Relaxed structures: P63/mmc Zr3Al3C5(0001) on Fm-3m TaN(100)

12 cells of Zr3Al3C5(0001) on 12 of TaN(100), with [1-210] along [01-2]; the film is strained by +3.2% and −3.6% in the plane and +0.3% along its normal. The learned potential PET-MAD placed the film on the substrate, for up to three pairs of terminations. DFT then relaxed up to 6 Å on each side of the interface, with the rest of the substrate held and the rest of the film rigid, and the same atoms of each slab alone.

The interface (36 Al, 60 C, 72 N, 72 Ta and 36 Zr atoms), relaxed in r2SCAN+rVV10:
276
Lattice="3.1032 9.3095 0 -12.4126 0 0 0 0 40.32" pbc="T T F"
N -9.587 3.003 7.231
N -6.484 3.003 7.231
N -3.381 3.003 7.231
N -0.277 3.003 7.231
N -9.587 6.106 7.231
N -6.484 6.106 7.231
N -3.381 6.106 7.231
N -0.277 6.106 7.231
N -6.484 9.209 7.231
N -3.381 9.209 7.231
N -0.277 9.209 7.231
N 2.826 9.209 7.231
Ta -11.14 1.448 7.593
Ta -8.037 1.448 7.593
Ta -4.934 1.448 7.593
Ta -1.831 1.448 7.593
Ta -8.037 4.551 7.593
Ta -4.934 4.551 7.593
Ta -1.831 4.551 7.593
Ta 1.272 4.551 7.593
Ta -8.037 7.654 7.593
Ta -4.934 7.654 7.593
Ta -1.831 7.654 7.593
Ta 1.272 7.654 7.593
Ta -9.547 3.025 9.518
Ta -6.444 3.025 9.518
Ta -3.341 3.025 9.518
Ta -0.238 3.025 9.518
Ta -9.547 6.128 9.518
Ta -6.444 6.128 9.518
Ta -3.341 6.128 9.518
Ta -0.238 6.128 9.518
Ta -6.444 9.231 9.518
Ta -3.341 9.231 9.518
Ta -0.238 9.231 9.518
Ta 2.865 9.231 9.518
N -11.098 1.476 9.769
N -7.995 1.476 9.769
N -4.892 1.476 9.769
N -1.789 1.476 9.769
N -7.995 4.58 9.769
N -4.892 4.58 9.769
N -1.789 4.58 9.769
N 1.314 4.58 9.769
N -7.995 7.683 9.769
N -4.892 7.683 9.769
N -1.789 7.683 9.769
N 1.314 7.683 9.769
N -9.61 3.01 11.773
N -6.507 3.01 11.773
N -3.404 3.01 11.773
N -0.301 3.01 11.773
N -9.61 6.114 11.773
N -6.507 6.114 11.773
N -3.404 6.114 11.773
N -0.301 6.114 11.773
N -6.507 9.217 11.773
N -3.404 9.217 11.773
N -0.301 9.217 11.773
N 2.802 9.217 11.773
Ta -11.154 1.462 11.984
Ta -8.05 1.462 11.984
Ta -4.947 1.462 11.984
Ta -1.844 1.462 11.984
Ta -8.05 4.565 11.984
Ta -4.947 4.565 11.984
Ta -1.844 4.565 11.984
Ta 1.259 4.565 11.984
Ta -8.05 7.668 11.984
Ta -4.947 7.668 11.984
Ta -1.844 7.668 11.984
Ta 1.259 7.668 11.984
Ta -9.672 3.036 14.003
Ta -6.335 2.974 13.982
Ta -3.512 3.014 13.99
Ta -0.088 3.007 13.974
Ta -9.378 6.114 13.984
Ta -3.228 6.087 13.993
Ta -0.442 6.111 13.991
Ta -6.579 6.159 13.995
Ta -6.272 9.248 13.978
Ta -0.094 9.235 13.995
Ta -3.461 9.302 13.984
Ta 2.709 9.258 13.985
N 1.315 4.742 14.134
N 1.308 7.5 14.085
N -1.817 7.834 14.127
N -7.998 7.865 14.132
N -11.072 1.334 14.193
N -1.798 1.635 14.204
N -7.969 4.445 14.221
N -1.808 4.384 14.157
N -4.858 7.567 14.181
N -4.879 1.356 14.311
N -8.012 1.609 14.317
N -4.94 4.668 14.252
N -0.256 6.298 16.14
N -6.429 2.989 16.24
N -0.193 2.959 16.235
N -3.307 5.951 16.204
N -9.577 6.11 16.203
N -6.455 6.188 16.211
Ta 1.35 7.752 16.243
N -6.337 9.183 16.238
N -0.295 9.192 16.229
N 2.873 9.246 16.23
N -9.626 3.021 16.273
N -3.363 3.077 16.27
Ta -1.656 4.606 16.329
Ta 1.188 4.628 16.3
Ta -1.928 7.637 16.305
Ta -8.019 7.676 16.3
N -3.367 9.268 16.281
Ta -11.11 1.365 16.407
Ta -1.822 1.482 16.402
Ta -7.97 4.522 16.403
Ta -4.774 7.588 16.41
Ta -4.975 4.612 16.51
Ta -4.907 1.447 16.554
Ta -8.005 1.509 16.574
N 1.331 7.599 18.324
Ta -0.267 2.86 18.402
Ta -3.197 2.971 18.416
N 1.338 4.553 18.446
Ta -0.214 5.99 18.385
N -8.116 7.683 18.434
N -1.698 7.69 18.364
Ta -6.634 9.184 18.408
Ta -3.325 0.029 18.495
Ta -0.496 0.038 18.501
Ta -9.444 3.098 18.477
Ta -6.402 3.089 18.497
N -1.823 4.574 18.464
Ta -9.376 5.978 18.455
Ta -6.534 6.012 18.492
Ta -3.432 6.359 18.455
N -5.063 7.743 18.53
Ta -3.375 9.285 18.516
N -11.115 1.461 18.609
N -8.103 1.402 19.018
N -4.759 4.609 18.96
N -4.914 1.53 19.087
N -7.906 4.423 19.302
N -1.836 1.659 19.368
Al -8.54 0.942 20.976
Al -5.195 1.553 21.049
Al -4.349 4.705 20.982
Al -12.046 0.024 21.116
Al -11.037 3.165 21.135
Al -7.693 4.042 21.146
Al -0.894 5.469 21.072
Al -9.986 6.237 21.139
Al -6.604 6.974 21.095
Al -3.18 7.669 21.075
Al 0.119 8.516 21.14
Al -1.907 2.25 21.176
C -6.944 8.908 21.605
C -6.712 0.282 21.697
C -5.787 3.388 21.719
C -9.108 2.681 21.813
C -2.416 4.141 21.76
C -0.024 1.848 21.938
C -4.701 6.47 21.927
C -3.406 1.043 21.982
C 0.981 4.937 21.981
C -1.336 7.248 21.987
C 2.007 8.041 21.971
C -8.072 5.764 22.053
Zr -5.08 8.28 23.311
Zr -1.51 0.501 23.422
Zr -10.542 1.304 23.353
Zr -7.169 2.088 23.359
Zr -3.812 2.848 23.377
Zr -0.449 3.624 23.413
Zr -9.524 4.418 23.411
Zr -6.155 5.209 23.396
Zr -2.784 5.943 23.385
Zr 0.549 6.716 23.409
Zr -8.526 7.489 23.411
Zr -1.733 9.048 23.386
C -8.642 0.816 24.637
C -11.999 0.043 24.69
C -5.312 1.594 24.661
C -1.951 2.366 24.687
C -10.984 3.116 24.687
C -7.613 3.888 24.679
C -4.266 4.673 24.68
C -0.912 5.448 24.701
C -9.942 6.237 24.715
C -6.579 7.02 24.668
C -3.25 7.783 24.663
C 0.121 8.564 24.713
Zr -6.768 0.295 26.037
Zr -9.087 2.615 26.048
Zr -5.728 3.401 26.046
Zr -7.019 8.832 26.03
Zr -3.408 1.068 26.065
Zr -0.04 1.841 26.064
Zr -2.37 4.172 26.057
Zr 0.997 4.945 26.072
Zr -8.051 5.727 26.069
Zr -4.692 6.511 26.052
Zr -1.339 7.278 26.068
Zr 2.023 8.048 26.074
C -1.501 0.547 27.46
C -10.552 1.323 27.46
C -7.19 2.099 27.46
C -3.829 2.875 27.46
C -0.467 3.651 27.46
C -9.518 4.426 27.46
C -6.156 5.202 27.46
C -2.794 5.978 27.46
C 0.567 6.754 27.46
C -8.483 7.53 27.46
C -5.122 8.305 27.46
C -1.76 9.081 27.46
Zr -12.023 0.054 28.714
Zr -8.662 0.83 28.714
Zr -5.3 1.605 28.714
Zr -1.938 2.381 28.714
Zr -10.989 3.157 28.714
Zr -7.627 3.933 28.714
Zr -4.266 4.709 28.714
Zr -0.904 5.484 28.714
Zr -9.955 6.26 28.714
Zr -6.593 7.036 28.714
Zr -3.231 7.812 28.714
Zr 0.131 8.588 28.714
C -6.758 0.293 30.151
C -3.396 1.069 30.151
C -0.035 1.844 30.151
C -9.086 2.62 30.151
C -5.724 3.396 30.151
C -2.362 4.172 30.151
C 1 4.947 30.151
C -8.051 5.723 30.151
C -4.689 6.499 30.151
C -1.328 7.275 30.151
C 2.034 8.051 30.151
C -7.017 8.826 30.151
Al -1.503 0.562 31.027
Al -10.554 1.338 31.027
Al -7.193 2.114 31.027
Al -3.831 2.889 31.027
Al -0.469 3.665 31.027
Al -9.52 4.441 31.027
Al -6.158 5.217 31.027
Al -2.796 5.993 31.027
Al 0.565 6.768 31.027
Al -8.486 7.544 31.027
Al -5.124 8.32 31.027
Al -1.762 9.096 31.027
C -1.514 0.58 32.995
C -10.565 1.356 32.995
C -7.203 2.131 32.995
C -3.842 2.907 32.995
C -0.48 3.683 32.995
C -9.531 4.459 32.995
C -6.169 5.235 32.995
C -2.807 6.01 32.995
C 0.554 6.786 32.995
C -8.496 7.562 32.995
C -5.135 8.338 32.995
C -1.773 9.114 32.995
Al -6.754 0.267 33.198
Al -3.393 1.043 33.198
Al -0.031 1.819 33.198
Al -9.082 2.594 33.198
Al -5.72 3.37 33.198
Al -2.358 4.146 33.198
Al 1.004 4.922 33.198
Al -8.047 5.698 33.198
Al -4.686 6.473 33.198
Al -1.324 7.249 33.198
Al 2.038 8.025 33.198
Al -7.013 8.801 33.198

The strained slab of P63/mmc Zr3Al3C5(0001) alone (36 Al, 60 C and 36 Zr atoms), relaxed in r2SCAN+rVV10:
132
Lattice="3.1032 9.3095 0 -12.4126 0 0 0 0 25.6" pbc="T T F"
Al -8.808 0.683 6.797
Al -5.447 1.459 6.797
Al -2.085 2.235 6.797
Al -11.136 3.01 6.797
Al -7.774 3.786 6.797
Al -4.412 4.562 6.797
Al -1.05 5.337 6.797
Al -10.101 6.114 6.797
Al -6.74 6.889 6.797
Al -3.378 7.665 6.797
Al -0.016 8.441 6.797
Al -9.067 9.216 6.797
C -6.922 0.195 7.311
C -3.56 0.972 7.311
C -0.198 1.747 7.311
C -9.249 2.524 7.311
C -5.887 3.299 7.311
C -2.525 4.075 7.311
C 0.837 4.851 7.311
C -8.215 5.626 7.311
C -4.853 6.402 7.311
C -1.491 7.178 7.311
C 1.87 7.954 7.311
C -7.18 8.73 7.311
Zr -1.639 0.395 9.044
Zr -10.69 1.171 9.044
Zr -7.328 1.947 9.044
Zr -3.966 2.723 9.044
Zr -0.604 3.499 9.044
Zr -9.655 4.274 9.044
Zr -6.293 5.05 9.044
Zr -2.932 5.826 9.044
Zr 0.43 6.602 9.044
Zr -8.621 7.378 9.044
Zr -5.259 8.153 9.044
Zr -1.897 8.929 9.044
C -8.805 0.682 10.257
C -5.444 1.458 10.258
C -2.082 2.234 10.258
C -11.133 3.009 10.258
C -7.771 3.785 10.258
C -4.409 4.561 10.258
C -1.047 5.337 10.257
C -10.098 6.113 10.258
C -6.737 6.888 10.258
C -3.375 7.664 10.258
C -0.013 8.44 10.258
C -9.064 9.216 10.258
Zr -6.911 0.173 11.658
Zr -3.55 0.949 11.658
Zr -0.188 1.725 11.658
Zr -9.239 2.501 11.658
Zr -5.877 3.276 11.658
Zr -2.515 4.052 11.658
Zr 0.847 4.828 11.658
Zr -8.204 5.604 11.658
Zr -4.843 6.38 11.658
Zr -1.481 7.155 11.658
Zr 1.881 7.931 11.658
Zr -7.17 8.707 11.658
C -1.647 0.43 13.052
C -10.698 1.206 13.052
C -7.337 1.982 13.052
C -3.975 2.757 13.052
C -0.613 3.533 13.052
C -9.664 4.309 13.052
C -6.302 5.085 13.052
C -2.94 5.861 13.052
C 0.421 6.636 13.052
C -8.63 7.412 13.052
C -5.268 8.188 13.052
C -1.906 8.964 13.052
Zr -8.808 0.712 14.306
Zr -5.446 1.488 14.306
Zr -2.084 2.264 14.306
Zr -11.135 3.04 14.306
Zr -7.773 3.815 14.306
Zr -4.412 4.591 14.306
Zr -1.05 5.367 14.306
Zr -10.101 6.143 14.306
Zr -6.739 6.919 14.306
Zr -3.377 7.694 14.306
Zr -0.016 8.47 14.306
Zr -9.066 9.246 14.306
C -6.904 0.175 15.743
C -3.543 0.951 15.743
C -0.181 1.727 15.743
C -9.232 2.503 15.743
C -5.87 3.278 15.743
C -2.508 4.054 15.743
C 0.854 4.83 15.743
C -8.197 5.606 15.743
C -4.835 6.382 15.743
C -1.474 7.157 15.743
C 1.888 7.933 15.743
C -7.163 8.709 15.743
Al -1.649 0.445 16.619
Al -10.7 1.22 16.619
Al -7.339 1.996 16.619
Al -3.977 2.772 16.619
Al -0.615 3.548 16.619
Al -9.666 4.324 16.619
Al -6.304 5.099 16.619
Al -2.942 5.875 16.619
Al 0.419 6.651 16.619
Al -8.632 7.427 16.619
Al -5.27 8.203 16.619
Al -1.908 8.978 16.619
C -1.66 0.462 18.587
C -10.711 1.238 18.587
C -7.35 2.014 18.587
C -3.988 2.79 18.587
C -0.626 3.566 18.587
C -9.677 4.341 18.587
C -6.315 5.117 18.587
C -2.953 5.893 18.587
C 0.408 6.669 18.587
C -8.643 7.445 18.587
C -5.281 8.22 18.587
C -1.919 8.996 18.587
Al -6.9 0.15 18.79
Al -3.539 0.925 18.79
Al -0.177 1.701 18.79
Al -9.228 2.477 18.79
Al -5.866 3.253 18.79
Al -2.504 4.029 18.79
Al 0.857 4.804 18.79
Al -8.193 5.58 18.79
Al -4.832 6.356 18.79
Al -1.47 7.132 18.79
Al 1.892 7.908 18.79
Al -7.159 8.683 18.79

The interface (36 Al, 60 C, 72 N, 72 Ta and 36 Zr atoms), relaxed in r2SCAN+rVV10:
276
Lattice="3.1032 9.3095 0 -12.4126 0 0 0 0 40.32" pbc="T T F"
N -9.587 3.003 7.418
N -6.484 3.003 7.418
N -3.381 3.003 7.418
N -0.277 3.003 7.418
N -9.587 6.106 7.418
N -6.484 6.106 7.418
N -3.381 6.106 7.418
N -0.277 6.106 7.418
N -6.484 9.209 7.418
N -3.381 9.209 7.418
N -0.277 9.209 7.418
N 2.826 9.209 7.418
Ta -11.14 1.448 7.779
Ta -8.037 1.448 7.779
Ta -4.934 1.448 7.779
Ta -1.831 1.448 7.779
Ta -8.037 4.551 7.779
Ta -4.934 4.551 7.779
Ta -1.831 4.551 7.779
Ta 1.272 4.551 7.779
Ta -8.037 7.654 7.779
Ta -4.934 7.654 7.779
Ta -1.831 7.654 7.779
Ta 1.272 7.654 7.779
Ta -9.547 3.025 9.704
Ta -6.444 3.025 9.704
Ta -3.341 3.025 9.704
Ta -0.238 3.025 9.704
Ta -9.547 6.128 9.704
Ta -6.444 6.128 9.704
Ta -3.341 6.128 9.704
Ta -0.238 6.128 9.704
Ta -6.444 9.231 9.704
Ta -3.341 9.231 9.704
Ta -0.238 9.231 9.704
Ta 2.865 9.231 9.704
N -11.098 1.476 9.955
N -7.995 1.476 9.955
N -4.892 1.476 9.955
N -1.789 1.476 9.955
N -7.995 4.58 9.955
N -4.892 4.58 9.955
N -1.789 4.58 9.955
N 1.314 4.58 9.955
N -7.995 7.683 9.955
N -4.892 7.683 9.955
N -1.789 7.683 9.955
N 1.314 7.683 9.955
N -9.61 3.01 11.959
N -6.507 3.01 11.959
N -3.404 3.01 11.959
N -0.301 3.01 11.959
N -9.61 6.114 11.959
N -6.507 6.114 11.959
N -3.404 6.114 11.959
N -0.301 6.114 11.959
N -6.507 9.217 11.959
N -3.404 9.217 11.959
N -0.301 9.217 11.959
N 2.802 9.217 11.959
Ta -11.154 1.462 12.17
Ta -8.05 1.462 12.17
Ta -4.947 1.462 12.17
Ta -1.844 1.462 12.17
Ta -8.05 4.565 12.17
Ta -4.947 4.565 12.17
Ta -1.844 4.565 12.17
Ta 1.259 4.565 12.17
Ta -8.05 7.668 12.17
Ta -4.947 7.668 12.17
Ta -1.844 7.668 12.17
Ta 1.259 7.668 12.17
Ta -9.393 2.984 14.17
Ta -6.61 2.957 14.185
Ta -3.198 2.971 14.169
Ta -0.361 3.014 14.185
Ta -9.687 6.136 14.168
Ta -6.292 6.076 14.189
Ta -3.537 6.06 14.183
Ta -0.084 6.055 14.178
Ta -6.582 9.221 14.152
Ta -3.226 9.204 14.199
Ta -0.414 9.206 14.209
Ta 3.002 9.214 14.205
N -4.923 4.347 14.315
N -7.999 4.69 14.339
N -7.967 7.497 14.325
N -1.814 7.46 14.255
N 1.285 7.81 14.344
N -8.011 1.289 14.417
N -1.788 1.307 14.379
N -11.094 1.594 14.404
N -4.909 1.596 14.39
N 1.354 4.407 14.393
N -1.809 4.682 14.386
N -4.906 7.788 14.361
N -6.404 0.048 16.408
N -0.32 2.945 16.431
N -9.581 2.988 16.416
N -6.469 3.011 16.441
N -3.277 3.158 16.393
N -9.504 6.035 16.414
N -6.421 6.119 16.361
N -3.394 6.145 16.386
N -0.18 6.23 16.362
Ta -1.893 7.742 16.363
N -6.463 9.142 16.36
N -0.291 0.046 16.471
Ta -4.907 4.571 16.48
Ta -8.07 7.717 16.489
Ta 1.458 7.661 16.534
N -0.269 9.139 16.451
Ta -11.065 1.419 16.611
Ta -1.999 1.457 16.586
Ta -4.795 1.565 16.6
Ta 1.283 4.524 16.606
Ta -7.99 4.559 16.571
Ta -1.726 4.666 16.6
Ta -4.859 7.735 16.6
Ta -8.078 1.407 16.666
N -1.922 7.602 18.528
Ta -9.187 3.293 18.649
N -4.856 4.588 18.608
N -7.71 4.798 18.614
Ta -3.182 5.881 18.57
Ta -0.37 6.023 18.556
N -5.074 7.437 18.629
N -7.898 7.656 18.604
N 1.104 7.719 18.628
Ta -9.711 0.031 18.651
N -5.028 1.191 18.724
N -1.858 1.343 18.725
Ta -3.429 2.833 18.71
Ta -6.195 2.903 18.695
Ta 0.001 3.207 18.654
Ta -9.655 6.428 18.66
Ta -3.642 8.992 18.688
Ta 2.814 9.162 18.738
N -11.135 1.581 18.765
N -1.777 4.285 18.772
N 1.526 4.665 18.791
Ta -0.48 9.088 18.778
N -7.96 1.517 18.86
Ta -6.373 6.139 19.449
Al -2.177 1.016 20.814
Al -11.385 1.538 20.823
Al -8.123 2.067 20.92
Al -1.497 4.045 20.853
Al -10.583 4.581 20.855
C -0.403 0.231 21.003
C 0.323 3.345 21.03
C -1.778 5.935 21.008
C -0.576 9.015 20.979
C -9.627 0.865 21.111
C -6.208 2.089 21.147
C -2.938 2.78 21.053
C -8.749 3.921 21.105
C 1.671 6.468 21.101
C -3.979 8.303 21.117
Al -5.588 0.241 21.21
C -5.285 5.208 21.231
C -7.37 7.043 21.201
Al -9.245 7.683 21.224
Al -4.762 3.32 21.273
Al -0.19 7.106 21.258
Al -3.672 6.394 21.355
Al -5.92 8.413 21.401
Al -7.236 5.127 21.688
Al -0.462 0.325 23.044
Al 0.437 3.365 23.037
Al -9.628 1.042 23.1
Al -6.245 1.982 23.131
Al -2.804 2.676 23.066
Al -8.835 3.92 23.096
Al -1.726 5.753 23.077
Al 1.652 6.43 23.092
Al -3.983 8.227 23.141
Al -0.617 8.973 23.06
Al -5.146 5.065 23.223
Al -7.455 7.227 23.208
C -3.616 6.315 23.733
C -0.253 7.057 23.672
C -5.633 0.14 23.781
C -2.317 0.863 23.84
C -4.697 3.203 23.814
C -7.163 5.326 23.778
C -9.336 7.779 23.788
C -5.969 8.514 23.782
C -11.464 1.577 23.871
C -8.145 2.279 23.921
C -1.371 3.938 23.863
C -10.504 4.63 23.914
Zr -7.67 0.617 25.419
Zr -4.287 1.389 25.38
Zr -0.936 2.135 25.378
Zr -10.027 2.885 25.423
Zr -6.649 3.701 25.413
Zr -3.231 4.473 25.392
Zr 0.113 5.222 25.38
Zr -8.967 5.984 25.397
Zr -5.562 6.835 25.445
Zr -2.193 7.592 25.386
Zr 1.159 8.349 25.374
Zr -7.938 9.119 25.402
C -0.495 0.306 26.641
C -9.546 1.082 26.641
C -6.184 1.857 26.641
C -2.822 2.633 26.641
C 0.54 3.409 26.641
C -8.511 4.185 26.641
C -5.149 4.96 26.641
C -1.788 5.736 26.641
C 1.574 6.512 26.641
C -7.477 7.288 26.641
C -4.115 8.064 26.641
C -0.753 8.839 26.641
Zr -5.749 0.037 28.032
Zr -2.387 0.813 28.032
Zr -11.438 1.589 28.032
Zr -8.077 2.365 28.032
Zr -4.715 3.14 28.032
Zr -1.353 3.916 28.032
Zr -10.404 4.692 28.032
Zr -7.042 5.468 28.032
Zr -3.68 6.243 28.032
Zr -0.319 7.019 28.032
Zr -9.369 7.795 28.032
Zr -6.008 8.571 28.032
C -7.643 0.544 29.433
C -4.282 1.32 29.433
C -0.92 2.095 29.433
C -9.971 2.871 29.433
C -6.609 3.647 29.433
C -3.247 4.423 29.433
C 0.114 5.199 29.433
C -8.936 5.974 29.433
C -5.575 6.75 29.433
C -2.213 7.526 29.433
C 1.149 8.302 29.433
C -7.902 9.078 29.433
Zr -0.48 0.259 30.645
Zr -9.531 1.035 30.645
Zr -6.169 1.811 30.645
Zr -2.808 2.586 30.645
Zr 0.554 3.362 30.645
Zr -8.497 4.138 30.645
Zr -5.135 4.914 30.645
Zr -1.773 5.69 30.645
Zr 1.589 6.465 30.645
Zr -7.462 7.241 30.645
Zr -4.1 8.017 30.645
Zr -0.739 8.793 30.645
C -5.757 0.063 32.429
C -2.395 0.839 32.429
C -11.446 1.615 32.429
C -8.084 2.39 32.429
C -4.723 3.166 32.429
C -1.361 3.942 32.429
C -10.412 4.718 32.429
C -7.05 5.494 32.429
C -3.688 6.269 32.429
C -0.326 7.045 32.429
C -9.377 7.821 32.429
C -6.016 8.597 32.429
Al -7.642 0.541 32.872
Al -4.28 1.317 32.872
Al -0.918 2.093 32.872
Al -9.969 2.869 32.872
Al -6.608 3.645 32.872
Al -3.246 4.42 32.872
Al 0.116 5.196 32.872
Al -8.935 5.972 32.872
Al -5.573 6.748 32.872
Al -2.211 7.524 32.872
Al 1.15 8.299 32.872
Al -7.901 9.075 32.872

The strained slab of P63/mmc Zr3Al3C5(0001) alone (36 Al, 60 C and 36 Zr atoms), relaxed in r2SCAN+rVV10:
132
Lattice="3.1032 9.3095 0 -12.4126 0 0 0 0 25.6" pbc="T T F"
Al -2.459 0.743 6.795
Al -11.51 1.518 6.795
Al -8.148 2.294 6.795
Al -4.787 3.07 6.795
Al -1.425 3.845 6.795
Al -10.476 4.622 6.795
Al -7.114 5.397 6.795
Al -3.752 6.173 6.795
Al -0.391 6.949 6.795
Al -9.441 7.724 6.795
Al -6.08 8.5 6.795
Al -2.718 9.276 6.795
C -0.581 0.288 6.992
C -9.632 1.065 6.992
C -6.27 1.84 6.992
C -2.909 2.616 6.992
C 0.453 3.392 6.992
C -8.598 4.167 6.992
C -5.236 4.944 6.992
C -1.875 5.719 6.992
C 1.487 6.495 6.992
C -7.563 7.271 6.992
C -4.202 8.046 6.992
C -0.84 8.822 6.992
Al -0.571 0.26 8.964
Al -9.621 1.035 8.964
Al -6.26 1.811 8.964
Al -2.898 2.587 8.964
Al 0.464 3.363 8.964
Al -8.587 4.138 8.964
Al -5.225 4.914 8.964
Al -1.864 5.69 8.964
Al 1.498 6.466 8.964
Al -7.553 7.242 8.964
Al -4.191 8.017 8.964
Al -0.829 8.793 8.964
C -2.466 0.773 9.838
C -11.517 1.549 9.838
C -8.155 2.324 9.838
C -4.793 3.1 9.838
C -1.431 3.876 9.838
C -10.482 4.652 9.838
C -7.12 5.428 9.838
C -3.759 6.203 9.838
C -0.397 6.979 9.838
C -9.448 7.755 9.838
C -6.086 8.531 9.838
C -2.724 9.306 9.838
Zr -7.739 0.535 11.274
Zr -4.377 1.311 11.274
Zr -1.016 2.087 11.274
Zr -10.067 2.863 11.274
Zr -6.705 3.639 11.274
Zr -3.343 4.414 11.274
Zr 0.019 5.19 11.274
Zr -9.032 5.966 11.274
Zr -5.67 6.742 11.274
Zr -2.309 7.517 11.274
Zr 1.053 8.293 11.274
Zr -7.998 9.069 11.274
C -0.573 0.253 12.583
C -9.624 1.028 12.583
C -6.262 1.804 12.583
C -2.9 2.58 12.583
C 0.461 3.356 12.583
C -8.59 4.132 12.583
C -5.228 4.907 12.583
C -1.866 5.683 12.583
C 1.496 6.459 12.583
C -7.555 7.235 12.583
C -4.193 8.011 12.583
C -0.832 8.786 12.583
Zr -2.466 0.76 13.973
Zr -11.517 1.536 13.973
Zr -8.155 2.311 13.973
Zr -4.793 3.087 13.973
Zr -1.431 3.863 13.973
Zr -10.482 4.639 13.973
Zr -7.121 5.415 13.973
Zr -3.759 6.19 13.973
Zr -0.397 6.966 13.973
Zr -9.448 7.742 13.973
Zr -6.086 8.518 13.973
Zr -2.724 9.293 13.973
C -7.722 0.491 15.374
C -4.36 1.267 15.374
C -0.998 2.042 15.374
C -10.049 2.818 15.374
C -6.688 3.594 15.374
C -3.326 4.37 15.374
C 0.036 5.146 15.374
C -9.015 5.921 15.374
C -5.653 6.697 15.374
C -2.291 7.473 15.374
C 1.07 8.249 15.374
C -7.98 9.024 15.374
Zr -0.559 0.206 16.586
Zr -9.609 0.982 16.586
Zr -6.248 1.758 16.586
Zr -2.886 2.533 16.586
Zr 0.476 3.309 16.586
Zr -8.575 4.085 16.586
Zr -5.213 4.861 16.586
Zr -1.852 5.636 16.586
Zr 1.51 6.412 16.586
Zr -7.541 7.188 16.586
Zr -4.179 7.964 16.586
Zr -0.817 8.74 16.586
C -5.835 0.01 18.371
C -2.474 0.786 18.371
C -11.525 1.562 18.371
C -8.163 2.337 18.371
C -4.801 3.113 18.371
C -1.439 3.889 18.371
C -10.49 4.665 18.371
C -7.128 5.44 18.371
C -3.767 6.216 18.371
C -0.405 6.992 18.371
C -9.456 7.768 18.371
C -6.094 8.544 18.371
Al -7.72 0.488 18.814
Al -4.359 1.264 18.814
Al -0.997 2.04 18.814
Al -10.048 2.816 18.814
Al -6.686 3.592 18.814
Al -3.324 4.367 18.814
Al 0.037 5.143 18.814
Al -9.013 5.919 18.814
Al -5.652 6.695 18.814
Al -2.29 7.471 18.814
Al 1.072 8.246 18.814
Al -7.979 9.022 18.814
